Relaxed point defects in InGaSb2 (P-4m2)

Each is one defect in a periodic cell, named by the atoms that it adds and removes. Nearby atoms may have rearranged, and its site needn't be the most stable one. Unless it was free, the lattice is the bulk crystal's, which may come from another functional.

C in place of one Sb atom (CGa12In12Sb23, charge +1), loosely relaxed in r2SCAN+rVV10:
48
Lattice="-4.4547 -8.9094 -6.3464 4.4547 -8.9094 6.3464 -8.9094 4.4547 6.3464" pbc="T T T"
Ga -6.098 -6.681 -3.104
Sb -2.223 -13.286 -1.847
Sb -2.263 -8.96 -1.666
Sb -6.561 -8.902 -1.694
Sb -6.604 -4.464 -1.699
Sb -2.287 -4.42 -1.677
In -4.369 -13.345 -0.064
In -8.901 -4.525 -0.067
In -8.808 -8.858 0.003
In -4.454 -8.983 0.139
In -4.493 -4.485 0.142
In -0.375 -13.778 0.23
In -0.432 -17.398 0.275
C -1.236 -15.57 1.274
Sb -0.06 -11.298 1.618
Sb -0.019 -6.659 1.632
Sb -8.8 -2.266 1.638
Sb -0.019 -2.05 1.65
Sb -8.844 -6.661 1.703
Sb -4.354 -2.188 1.72
Sb -4.447 -11.227 1.795
Sb -4.48 -6.743 1.809
Ga -11.114 -6.62 3.057
Ga -6.705 -11.112 3.242
Ga -2.178 -11.124 3.21
Ga -2.2 -6.684 3.184
Ga -2.142 -2.25 3.231
Ga -6.593 -2.23 3.158
Ga -6.714 -6.759 3.323
Ga -10.679 -2.243 3.478
Sb 2.237 -8.967 4.469
Sb -2.211 -8.899 4.672
Sb -2.197 -4.48 4.683
Sb -6.658 -4.445 4.66
Sb -6.615 0.009 4.655
Sb -6.907 -13.204 4.91
Sb -6.892 -8.993 4.851
In -4.488 -8.948 6.295
In 0.091 -8.929 6.258
In -8.9 0.108 6.343
In -8.885 -4.514 6.356
In -4.435 -4.403 6.359
Sb 0.891 -6.685 7.726
Sb -4.483 -6.702 7.96
Sb -4.433 -2.19 8.033
Ga -6.719 -6.749 9.391
Ga -6.713 -2.202 9.456
Ga -2.737 -6.57 9.939

C in place of one Sb atom (CGa24In24Sb47, charge -1), relaxed in r2SCAN+rVV10:
96
Lattice="0 8.9094 12.6927 8.9094 -13.3641 0 8.9094 13.3641 0" pbc="T T T"
In 4.457 -4.461 0.017
In 13.368 -4.455 0.017
In 8.914 4.472 0.014
In 8.911 8.989 0.001
In 8.914 -12.933 0.326
In 8.918 -9.331 0.339
C 8.912 -11.137 1.704
Sb 8.917 -6.808 1.676
Sb 8.914 -2.281 1.668
Sb 4.439 -2.212 1.683
Sb 13.388 -2.208 1.686
Sb 4.286 2.225 1.72
Sb 8.913 2.224 1.695
Sb 13.54 2.229 1.722
Sb 4.442 6.663 1.691
Sb 8.916 6.731 1.692
Sb 13.39 6.661 1.697
Sb 8.914 11.262 1.659
Ga 1.713 2.222 2.856
Ga 16.113 2.224 2.862
Ga 6.716 -6.709 3.194
Ga 11.118 -6.709 3.193
Ga 6.678 -2.236 3.152
Ga 11.146 -2.235 3.154
Ga 6.601 2.227 3.151
Ga 11.22 2.225 3.154
Ga 6.676 6.682 3.168
Ga 11.153 6.682 3.173
Ga 11.112 11.149 3.18
Ga 6.715 11.151 3.182
Sb 2.151 0.083 4.535
Sb 15.668 0.083 4.541
Sb 6.69 -4.458 4.639
Sb 11.14 -4.459 4.64
Sb 6.672 -0.005 4.627
Sb 11.146 -0.005 4.631
Sb 2.16 4.353 4.553
Sb 15.669 4.358 4.554
Sb 6.662 4.451 4.648
Sb 6.681 8.91 4.646
Sb 11.146 8.911 4.648
Sb 11.164 4.448 4.65
In 8.915 -8.878 6.34
In 4.388 0.041 6.266
In 8.907 -0.001 6.331
In 13.429 0.041 6.271
In 4.385 4.409 6.313
In 8.909 4.438 6.333
In 13.441 4.414 6.311
In 8.913 8.912 6.345
In 8.911 13.342 6.33
In 8.914 -4.437 6.352
In 4.452 8.914 6.357
In 13.377 8.916 6.355
Sb 8.915 -2.213 8.048
Sb 8.912 2.216 8.041
Sb 4.401 6.668 8.038
Sb 8.918 6.669 8.027
Sb 13.435 6.669 8.036
Sb 8.915 11.135 8.047
Sb 4.47 11.175 8.01
Sb 13.36 11.177 8.009
Sb 8.915 15.591 8.014
Sb 8.917 -6.667 8.054
Sb 4.479 2.199 8.061
Sb 13.349 2.203 8.058
Ga 6.676 -2.204 9.539
Ga 11.153 -2.209 9.541
Ga 6.669 6.663 9.494
Ga 11.167 6.659 9.493
Ga 6.681 11.136 9.519
Ga 11.147 11.134 9.52
Ga 6.691 15.587 9.511
Ga 11.135 15.585 9.512
Ga 6.719 2.171 9.577
Ga 11.106 2.173 9.57
Ga 2.193 6.728 9.592
Ga 15.639 6.735 9.592
Sb 6.679 4.441 10.992
Sb 11.147 4.439 10.992
Sb 2.232 4.451 10.998
Sb 15.593 4.455 10.996
Sb 6.675 8.893 10.982
Sb 11.156 8.889 10.981
Sb 6.686 13.365 11.003
Sb 11.142 13.362 11.002
Sb 6.791 -0.051 11.106
Sb 11.042 -0.051 11.099
Sb 2.135 8.974 11.09
Sb 15.691 8.981 11.088
In 8.913 4.363 12.687
In 4.442 8.944 12.681
In 8.916 8.892 12.683
In 13.385 8.95 12.684
In 4.443 13.329 12.686
In 13.384 13.332 12.688

Zn in place of one In atom (Ga24In23Sb48Zn, charge -1), relaxed in r2SCAN+rVV10:
96
Lattice="0 8.9094 12.6927 8.9094 -13.3641 0 8.9094 13.3641 0" pbc="T T T"
In 8.911 -8.958 0.031
In 8.905 -4.462 0.001
In 4.443 -4.443 0.003
In 13.369 -4.445 0.006
In 4.443 4.444 0.004
In 13.374 4.448 0.004
In 8.908 4.465 0.004
In 8.906 8.961 0.029
Zn 8.909 13.365 0.01
Sb 8.91 -11.271 1.594
Sb 8.91 11.269 1.59
Sb 8.91 -6.7 1.689
Sb 4.444 -2.213 1.692
Sb 8.907 -2.229 1.689
Sb 13.372 -2.214 1.696
Sb 4.446 2.211 1.694
Sb 8.908 2.231 1.694
Sb 13.373 2.215 1.696
Sb 4.454 6.68 1.693
Sb 8.91 6.7 1.691
Sb 13.364 6.683 1.692
Ga 2.178 2.217 3.136
Ga 15.64 2.223 3.136
Ga 6.733 11.144 3.134
Ga 11.085 11.145 3.134
Ga 6.683 -6.682 3.178
Ga 11.134 -6.686 3.181
Ga 6.674 -2.228 3.168
Ga 11.139 -2.229 3.171
Ga 6.674 2.225 3.174
Ga 11.142 2.227 3.174
Ga 6.683 6.684 3.18
Ga 11.135 6.685 3.181
Sb 2.227 -0.003 4.639
Sb 15.587 -0.001 4.634
Sb 2.216 4.437 4.636
Sb 15.6 4.443 4.635
Sb 6.688 8.926 4.636
Sb 11.129 8.926 4.635
Sb 6.68 -4.453 4.653
Sb 11.133 -4.455 4.656
Sb 6.677 -0.004 4.651
Sb 11.135 -0.003 4.651
Sb 6.672 4.453 4.655
Sb 11.141 4.455 4.656
In 4.441 -0.011 6.346
In 8.905 -0.014 6.348
In 13.372 -0.011 6.344
In 8.906 4.449 6.348
In 13.38 4.462 6.349
In 4.463 8.916 6.346
In 8.908 8.91 6.345
In 13.353 8.917 6.347
In 8.906 13.371 6.335
In 8.907 -8.895 6.351
In 8.904 -4.453 6.361
In 4.435 4.459 6.351
Sb 4.45 2.221 8.034
Sb 8.91 2.218 8.036
Sb 13.367 2.222 8.03
Sb 4.436 6.69 8.049
Sb 8.913 6.679 8.038
Sb 13.383 6.691 8.047
Sb 8.912 11.142 8.034
Sb 8.908 15.593 8.035
Sb 8.907 -6.685 8.051
Sb 8.909 -2.225 8.053
Sb 4.442 11.132 8.053
Sb 13.38 11.132 8.055
Ga 6.679 2.218 9.519
Ga 11.14 2.221 9.518
Ga 6.678 6.683 9.516
Ga 11.144 6.685 9.52
Ga 6.682 11.132 9.517
Ga 11.14 11.136 9.521
Ga 6.681 15.597 9.523
Ga 11.134 15.599 9.524
Ga 6.691 -2.277 9.566
Ga 11.128 -2.275 9.56
Ga 2.217 6.73 9.562
Ga 15.599 6.731 9.564
Sb 6.694 -0.008 10.994
Sb 11.125 -0.007 10.99
Sb 2.214 4.462 10.994
Sb 6.674 4.451 10.993
Sb 11.138 4.452 10.995
Sb 15.598 4.463 10.993
Sb 6.665 8.907 11.002
Sb 11.152 8.91 11.003
Sb 6.677 13.363 10.997
Sb 11.14 13.367 10.999
Sb 2.082 8.91 11.092
Sb 15.734 8.908 11.097
In 4.397 8.911 12.658
In 8.908 8.913 12.688
In 13.419 8.912 12.665

Si in place of one Sb atom (Ga24In24Sb47Si, charge -1), relaxed in r2SCAN+rVV10:
96
Lattice="0 8.9094 12.6927 8.9094 -13.3641 0 8.9094 13.3641 0" pbc="T T T"
In 4.456 -4.458 0.007
In 8.911 -4.476 0.004
In 13.366 -4.454 0.007
In 13.384 0.024 -0.001
In 8.912 4.455 0.001
In 8.91 8.931 0.007
In 8.91 -13.179 0.137
In 8.914 -9.09 0.141
Si 8.909 -11.138 1.699
Sb 8.912 -6.724 1.669
Sb 4.445 -2.221 1.69
Sb 8.911 -2.235 1.687
Sb 13.377 -2.218 1.691
Sb 4.393 2.227 1.716
Sb 8.91 2.226 1.699
Sb 13.425 2.226 1.717
Sb 4.447 6.67 1.691
Sb 8.915 6.688 1.693
Sb 13.381 6.669 1.692
Sb 8.911 11.179 1.667
Ga 2.031 2.222 3.051
Ga 15.786 2.224 3.052
Ga 6.703 -6.691 3.181
Ga 11.122 -6.69 3.179
Ga 6.678 -2.229 3.17
Ga 11.144 -2.228 3.171
Ga 6.653 2.224 3.161
Ga 11.162 2.226 3.164
Ga 6.679 6.681 3.174
Ga 11.147 6.681 3.175
Ga 6.701 11.143 3.178
Ga 11.12 11.143 3.176
Sb 6.685 -4.455 4.649
Sb 11.139 -4.456 4.649
Sb 2.212 0.028 4.614
Sb 6.676 -0.001 4.648
Sb 11.14 0 4.649
Sb 15.606 0.03 4.614
Sb 2.215 4.419 4.612
Sb 6.673 4.45 4.649
Sb 15.609 4.419 4.614
Sb 11.144 4.451 4.652
Sb 6.68 8.909 4.651
Sb 11.143 8.91 4.65
In 8.912 -8.899 6.328
In 4.427 0 6.327
In 8.908 -0.009 6.347
In 13.389 0.002 6.327
In 4.426 4.444 6.334
In 13.394 4.448 6.333
In 8.907 4.452 6.343
In 8.911 8.918 6.347
In 8.909 13.353 6.327
In 8.911 -4.455 6.353
In 4.454 8.915 6.354
In 13.369 8.916 6.352
Sb 8.912 -6.689 8.042
Sb 4.464 2.216 8.04
Sb 8.912 2.223 8.038
Sb 13.36 2.219 8.038
Sb 4.442 6.675 8.037
Sb 8.913 6.683 8.034
Sb 13.383 6.679 8.037
Sb 4.452 11.146 8.04
Sb 8.912 11.14 8.043
Sb 13.374 11.145 8.041
Sb 8.912 15.588 8.021
Sb 8.913 -2.231 8.05
Ga 6.686 -2.227 9.545
Ga 11.14 -2.227 9.546
Ga 6.691 2.206 9.537
Ga 11.133 2.209 9.535
Ga 2.219 6.696 9.54
Ga 6.679 6.681 9.514
Ga 11.146 6.684 9.515
Ga 15.603 6.699 9.542
Ga 6.681 11.136 9.522
Ga 11.142 11.138 9.521
Ga 6.686 15.587 9.514
Ga 11.136 15.587 9.515
Sb 6.736 -0.008 11.033
Sb 11.088 -0.007 11.03
Sb 2.228 4.451 10.995
Sb 6.683 4.451 10.992
Sb 11.139 4.454 10.991
Sb 15.594 4.451 10.993
Sb 2.179 8.913 11.03
Sb 6.674 8.906 10.997
Sb 11.147 8.909 10.998
Sb 15.641 8.916 11.031
Sb 6.678 13.364 11
Sb 11.145 13.365 11.001
In 4.437 8.929 12.69
In 8.911 8.911 12.689
In 4.437 13.343 12.689
In 13.385 13.342 12.69

Sn in place of one Sb atom (Ga24In24Sb47Sn, charge -1), relaxed in r2SCAN+rVV10:
96
Lattice="0 8.9094 12.6927 8.9094 -13.3641 0 8.9094 13.3641 0" pbc="T T T"
In 8.908 -13.314 0.039
In 8.91 -8.958 0.035
In 4.452 -4.452 0.002
In 13.364 -4.452 0.002
In 8.906 -4.444 0.008
In 4.434 0.021 0.003
In 8.908 0.012 0.002
In 4.437 4.439 0.001
In 8.908 4.446 0
In 8.907 8.904 0.005
Sn 8.911 -11.136 1.694
Sb 8.911 -6.679 1.673
Sb 4.45 -2.22 1.692
Sb 8.909 -2.213 1.694
Sb 13.372 -2.22 1.69
Sb 4.439 2.227 1.714
Sb 8.906 2.227 1.701
Sb 13.374 2.227 1.71
Sb 4.447 6.677 1.688
Sb 8.908 6.67 1.692
Sb 13.372 6.676 1.69
Sb 8.911 11.131 1.676
Ga 2.173 2.225 3.148
Ga 15.638 2.231 3.137
Ga 6.695 -6.687 3.175
Ga 11.125 -6.691 3.176
Ga 6.679 -2.222 3.176
Ga 11.14 -2.224 3.173
Ga 6.675 2.23 3.165
Ga 11.139 2.227 3.162
Ga 6.676 6.681 3.172
Ga 11.14 6.679 3.171
Ga 6.693 11.147 3.177
Ga 11.127 11.144 3.177
Sb 6.68 -4.454 4.646
Sb 11.135 -4.456 4.645
Sb 15.576 0.013 4.645
Sb 2.234 4.444 4.647
Sb 15.578 4.447 4.641
Sb 11.137 4.45 4.646
Sb 6.678 8.911 4.645
Sb 11.138 8.909 4.645
Sb 2.24 0.007 4.653
Sb 6.681 0.007 4.653
Sb 11.139 0.005 4.65
Sb 6.679 4.453 4.65
In 8.905 -8.907 6.323
In 4.446 4.465 6.343
In 8.908 4.464 6.346
In 13.367 4.466 6.342
In 4.452 8.913 6.347
In 8.907 8.917 6.345
In 13.363 8.913 6.349
In 8.905 13.361 6.326
In 8.908 -4.459 6.35
In 4.451 -0.011 6.355
In 8.911 -0.007 6.353
In 13.369 -0.01 6.351
Sb 8.91 -6.697 8.038
Sb 8.912 -2.236 8.049
Sb 4.452 2.232 8.026
Sb 8.911 2.232 8.039
Sb 13.368 2.233 8.024
Sb 4.465 6.68 8.034
Sb 8.909 6.689 8.044
Sb 13.352 6.681 8.036
Sb 4.447 11.132 8.047
Sb 8.909 11.144 8.039
Sb 8.908 15.59 8.026
Sb 13.375 11.131 8.052
Ga 6.687 -2.237 9.543
Ga 11.137 -2.233 9.542
Ga 6.673 2.226 9.515
Ga 11.148 2.227 9.515
Ga 2.235 6.683 9.512
Ga 6.68 6.693 9.527
Ga 11.136 6.693 9.528
Ga 15.584 6.682 9.51
Ga 6.68 11.137 9.522
Ga 11.138 11.138 9.521
Ga 6.683 15.587 9.514
Ga 11.135 15.589 9.513
Sb 6.7 0.01 10.994
Sb 11.116 0.014 10.996
Sb 2.224 4.453 10.988
Sb 6.683 4.457 10.991
Sb 11.132 4.457 10.993
Sb 15.592 4.452 10.987
Sb 2.205 8.891 10.998
Sb 6.675 8.916 11.007
Sb 11.14 8.916 11.005
Sb 15.613 8.886 11
Sb 6.675 13.365 10.998
Sb 11.141 13.366 10.997
In 13.381 8.926 12.691
In 13.379 13.349 12.691

Sn in place of one Sb atom (Ga24In24Sb47Sn, atomic moments summing to 0.6 μB), relaxed in r2SCAN+rVV10:
96
Lattice="0 8.9094 12.6927 8.9094 -13.3641 0 8.9094 13.3641 0" pbc="T T T"
In 8.905 -13.284 -0.001
In 8.905 -4.474 0.016
In 13.361 -4.454 0.007
In 4.45 -4.45 0.009
In 4.437 0.017 0.015
In 8.903 0 0.009
In 13.371 0.013 0.007
In 4.439 4.441 0.01
In 13.37 4.443 0.006
In 8.904 4.455 0.004
In 8.905 8.934 0.013
Sn 8.91 -11.137 1.73
Sb 8.91 -6.724 1.686
Sb 4.447 -2.222 1.703
Sb 8.91 -2.235 1.708
Sb 13.37 -2.224 1.699
Sb 4.45 2.228 1.721
Sb 8.907 2.226 1.707
Sb 13.368 2.226 1.716
Sb 4.444 6.676 1.699
Sb 8.908 6.687 1.703
Sb 13.371 6.677 1.697
Sb 8.909 11.178 1.687
Ga 2.194 2.232 3.148
Ga 15.621 2.227 3.147
Ga 6.689 -6.7 3.181
Ga 11.126 -6.7 3.183
Ga 6.676 -2.225 3.183
Ga 11.142 -2.227 3.181
Ga 6.681 2.23 3.175
Ga 11.137 2.227 3.169
Ga 6.675 6.685 3.177
Ga 11.139 6.682 3.177
Ga 6.69 11.156 3.18
Ga 11.125 11.158 3.185
Sb 6.68 -4.462 4.649
Sb 6.681 8.916 4.648
Sb 11.13 8.913 4.648
Sb 11.132 -4.462 4.65
Sb 2.242 0.015 4.665
Sb 6.678 0.005 4.661
Sb 11.135 0.005 4.658
Sb 15.571 0.014 4.662
Sb 2.242 4.444 4.665
Sb 15.569 4.44 4.66
Sb 6.681 4.454 4.656
Sb 11.132 4.451 4.654
In 8.904 -8.911 6.331
In 4.453 8.908 6.346
In 8.905 8.915 6.349
In 13.357 8.907 6.347
In 8.905 13.365 6.332
In 8.905 -4.46 6.35
In 4.449 -0.004 6.362
In 8.907 -0.007 6.354
In 13.362 -0.005 6.358
In 4.454 4.466 6.353
In 8.906 4.462 6.352
In 13.356 4.463 6.352
Sb 8.909 -6.691 8.047
Sb 4.452 2.234 8.042
Sb 8.91 2.225 8.049
Sb 13.366 2.234 8.041
Sb 4.469 6.682 8.049
Sb 13.347 6.679 8.049
Sb 4.453 11.13 8.046
Sb 8.906 11.142 8.047
Sb 13.363 11.126 8.047
Sb 8.906 15.592 8.039
Sb 8.909 -2.236 8.056
Sb 8.907 6.684 8.054
Ga 6.674 -2.236 9.53
Ga 11.142 -2.234 9.529
Ga 6.675 2.229 9.52
Ga 11.143 2.227 9.521
Ga 2.234 6.681 9.516
Ga 6.683 6.689 9.539
Ga 11.13 6.688 9.538
Ga 15.582 6.679 9.513
Ga 6.679 11.136 9.527
Ga 11.134 11.137 9.526
Ga 6.682 15.591 9.526
Ga 11.131 15.593 9.524
Sb 6.687 0.002 10.994
Sb 11.125 0.002 10.998
Sb 11.129 4.449 11.006
Sb 2.222 4.459 11.001
Sb 6.683 4.45 11.005
Sb 15.59 4.459 11.002
Sb 2.217 8.898 11
Sb 6.673 8.916 11.016
Sb 11.134 8.913 11.013
Sb 15.597 8.893 11
Sb 6.671 13.365 11.007
Sb 11.136 13.365 11.004
In 8.906 -0.077 12.691

Ge in place of one Sb atom (Ga24GeIn24Sb47, charge -1), relaxed in r2SCAN+rVV10:
96
Lattice="0 8.9094 12.6927 8.9094 -13.3641 0 8.9094 13.3641 0" pbc="T T T"
In 4.455 -4.455 0.004
In 8.91 -4.47 0.005
In 13.365 -4.453 0.005
In 8.91 4.455 0
In 8.91 8.927 0.006
In 8.911 -13.201 0.122
In 8.914 -9.065 0.121
Ge 8.907 -11.134 1.699
Sb 8.911 -6.716 1.671
Sb 4.447 -2.22 1.69
Sb 8.911 -2.23 1.688
Sb 13.377 -2.218 1.691
Sb 4.402 2.227 1.717
Sb 8.909 2.227 1.698
Sb 13.413 2.227 1.713
Sb 4.446 6.672 1.691
Sb 8.912 6.686 1.692
Sb 13.378 6.671 1.69
Sb 8.911 11.171 1.67
Ga 2.056 2.226 3.071
Ga 15.754 2.233 3.067
Ga 6.7 -6.687 3.178
Ga 11.122 -6.689 3.178
Ga 6.679 -2.227 3.171
Ga 11.143 -2.227 3.171
Ga 6.66 2.226 3.162
Ga 11.157 2.227 3.164
Ga 6.678 6.681 3.174
Ga 11.145 6.68 3.173
Ga 6.7 11.144 3.178
Ga 11.122 11.142 3.177
Sb 6.683 -4.454 4.649
Sb 11.139 -4.455 4.649
Sb 2.217 0.025 4.619
Sb 6.678 0.001 4.649
Sb 11.14 0.001 4.649
Sb 15.601 0.03 4.616
Sb 2.218 4.427 4.619
Sb 15.604 4.43 4.62
Sb 6.679 8.909 4.649
Sb 11.142 8.908 4.649
Sb 6.674 4.451 4.65
Sb 11.142 4.452 4.652
In 8.91 -8.899 6.327
In 4.431 -0.002 6.331
In 8.909 -0.009 6.348
In 13.387 0 6.33
In 4.429 4.45 6.337
In 8.907 4.454 6.345
In 13.389 4.452 6.335
In 8.91 8.918 6.346
In 8.908 13.355 6.325
In 8.911 -4.454 6.352
In 4.454 8.915 6.353
In 13.368 8.915 6.352
Sb 8.911 -6.689 8.04
Sb 4.463 2.219 8.036
Sb 8.912 2.223 8.038
Sb 13.361 2.221 8.034
Sb 4.446 6.677 8.038
Sb 8.912 6.684 8.036
Sb 13.377 6.68 8.038
Sb 4.452 11.144 8.041
Sb 8.912 11.142 8.041
Sb 13.374 11.143 8.043
Sb 8.911 15.589 8.02
Sb 8.913 -2.232 8.052
Ga 6.686 -2.23 9.546
Ga 11.141 -2.228 9.545
Ga 6.688 2.21 9.532
Ga 11.136 2.212 9.531
Ga 2.221 6.695 9.535
Ga 6.679 6.683 9.516
Ga 11.144 6.686 9.518
Ga 15.6 6.695 9.535
Ga 6.682 11.137 9.521
Ga 11.141 11.139 9.521
Ga 6.685 15.588 9.513
Ga 11.136 15.588 9.512
Sb 6.729 -0.005 11.026
Sb 11.096 -0.004 11.024
Sb 2.227 4.451 10.992
Sb 6.684 4.452 10.991
Sb 11.137 4.454 10.991
Sb 15.594 4.451 10.992
Sb 2.185 8.911 11.024
Sb 6.675 8.908 10.999
Sb 11.146 8.911 10.999
Sb 15.637 8.91 11.026
Sb 6.677 13.365 10.999
Sb 11.143 13.366 10.998
In 4.437 8.93 12.691
In 8.911 8.914 12.69
In 13.384 8.931 12.69
In 4.438 13.344 12.691
In 13.383 13.345 12.688

Ge in place of one Sb atom (Ga24GeIn24Sb47, atomic moments summing to 0.6 μB), relaxed in r2SCAN+rVV10:
96
Lattice="0 8.9094 12.6927 8.9094 -13.3641 0 8.9094 13.3641 0" pbc="T T T"
In 4.453 -4.454 0.008
In 8.908 -4.485 0.011
In 13.363 -4.456 0.008
In 4.437 0.017 0.003
In 8.908 -0.003 0.001
In 13.379 0.019 0.004
In 4.438 4.436 0.003
In 13.38 4.438 0.001
In 8.91 4.455 0.002
In 8.908 8.935 0.012
In 8.91 -13.191 0.104
In 8.911 -9.082 0.103
Ge 8.908 -11.138 1.728
Sb 8.911 -6.738 1.676
Sb 4.442 -2.221 1.701
Sb 8.91 -2.242 1.701
Sb 13.376 -2.222 1.701
Sb 4.406 2.226 1.724
Sb 8.909 2.224 1.707
Sb 13.412 2.227 1.722
Sb 4.444 6.671 1.703
Sb 8.912 6.688 1.703
Sb 13.378 6.672 1.7
Sb 8.911 11.186 1.674
Ga 2.071 2.23 3.073
Ga 15.744 2.231 3.075
Ga 6.701 -6.695 3.179
Ga 11.118 -6.695 3.181
Ga 6.675 -2.229 3.176
Ga 11.143 -2.229 3.176
Ga 6.661 2.226 3.17
Ga 11.156 2.227 3.168
Ga 6.677 6.684 3.177
Ga 11.145 6.682 3.178
Ga 11.117 11.149 3.181
Ga 6.701 11.15 3.178
Sb 2.22 0.028 4.63
Sb 15.596 0.03 4.629
Sb 2.222 4.426 4.634
Sb 15.596 4.427 4.631
Sb 6.682 -4.46 4.652
Sb 11.137 -4.459 4.654
Sb 6.675 -0.001 4.657
Sb 11.137 0.001 4.656
Sb 6.673 4.452 4.656
Sb 11.14 4.451 4.657
Sb 6.68 8.913 4.654
Sb 11.138 8.911 4.654
In 8.907 -8.902 6.331
In 4.43 0.002 6.337
In 8.906 -0.007 6.348
In 13.382 0.003 6.334
In 4.432 4.449 6.341
In 8.906 4.454 6.345
In 13.382 4.452 6.34
In 8.908 8.916 6.347
In 8.906 13.359 6.327
In 8.908 -4.455 6.351
In 4.453 8.91 6.352
In 13.364 8.91 6.351
Sb 8.909 -6.685 8.05
Sb 4.461 2.22 8.05
Sb 8.91 2.221 8.048
Sb 13.361 2.224 8.047
Sb 4.448 6.674 8.049
Sb 8.91 6.681 8.046
Sb 13.374 6.677 8.049
Sb 4.455 11.142 8.042
Sb 8.91 11.141 8.049
Sb 13.368 11.138 8.044
Sb 8.909 15.59 8.034
Sb 8.91 -2.231 8.06
Ga 6.677 -2.229 9.541
Ga 11.144 -2.228 9.538
Ga 6.686 2.212 9.536
Ga 11.134 2.213 9.533
Ga 2.221 6.692 9.536
Ga 6.679 6.68 9.525
Ga 11.141 6.682 9.524
Ga 15.597 6.696 9.539
Ga 6.68 11.136 9.525
Ga 11.139 11.138 9.524
Ga 6.684 15.59 9.522
Ga 11.134 15.59 9.521
Sb 6.722 -0.009 11.029
Sb 11.098 -0.007 11.027
Sb 6.684 4.448 11.003
Sb 11.134 4.449 11.002
Sb 2.224 4.454 11.003
Sb 15.593 4.455 11.004
Sb 2.189 8.913 11.027
Sb 6.674 8.907 11.006
Sb 11.144 8.908 11.006
Sb 15.629 8.914 11.031
Sb 6.676 13.365 11.007
Sb 11.144 13.364 11.005
